Relaxed crystal structures

Rb4HgSe3 (Cc), relaxed in r2SCAN+rVV10:
{"group": "Cc", "cell": {"a": 15.43, "b": 8.839, "c": 9.93, "beta": 119.41}, "sites": [["Rb", "4a", 0, 0.2637, 0], ["Rb", "4a", 0.1054, 0.2684, 0.5182], ["Rb", "4a", 0.2954, 0.2352, 0.0156], ["Rb", "4a", 0.359, 0.4025, 0.6838], ["Hg", "4a", 0.2267, 0.0962, 0.2956], ["Se", "4a", 0.0734, -0.0506, 0.2755], ["Se", "4a", 0.2265, 0.3938, 0.2965], ["Se", "4a", 0.3652, 0.0541, 0.7756]]}

Ga4Se3S (P63mc), relaxed in r2SCAN+rVV10:
{"group": "P6_3mc", "cell": {"a": 3.712, "c": 31.907}, "sites": [["Ga", "2a", 0, 0, 0], ["Ga", "2a", 0, 0, 0.0763], ["Ga", "2b", "1/3", "2/3", 0.2467], ["Ga", "2b", "1/3", "2/3", 0.3228], ["Se", "2a", 0, 0, 0.2098], ["Se", "2a", 0, 0, 0.3597], ["Se", "2b", "1/3", "2/3", 0.9632], ["S", "2b", "1/3", "2/3", 0.108]]}

Ga4Se3S (Cm), relaxed in r2SCAN+rVV10:
{"group": "Cm", "cell": {"a": 12.854, "b": 7.422, "c": 8.266, "beta": 104.96}, "sites": [["Ga", "2a", 0.0274, 0, 0.1537], ["Ga", "2a", 0.5255, 0, 0.153], ["Ga", "4b", 0.2739, 0.2474, 0.1542], ["Ga", "2a", 0.975, 0, 0.849], ["Ga", "2a", 0.4769, 0, 0.8488], ["Ga", "4b", 0.2233, 0.253, 0.8493], ["S", "2a", 0.2131, 0, 0.2815], ["Se", "2a", 0.7161, 0, 0.3022], ["Se", "4b", 0.4663, 0.2494, 0.3002], ["Se", "2a", 0.1169, 0, 0.7012], ["S", "2a", 0.6203, 0, 0.7214], ["Se", "4b", 0.3668, 0.25, 0.7027]]}

Cd4TeSe3 (I-42m), relaxed in r2SCAN+rVV10:
{"group": "I-42m", "cell": {"a": 6.208, "c": 12.393}, "sites": [["Cd", "8i", 0.2609, 0.2609, 0.1295], ["Te", "2a", 0, 0, 0], ["Se", "2b", 0, 0, 0.5], ["Se", "4d", 0, 0.5, 0.25]]}
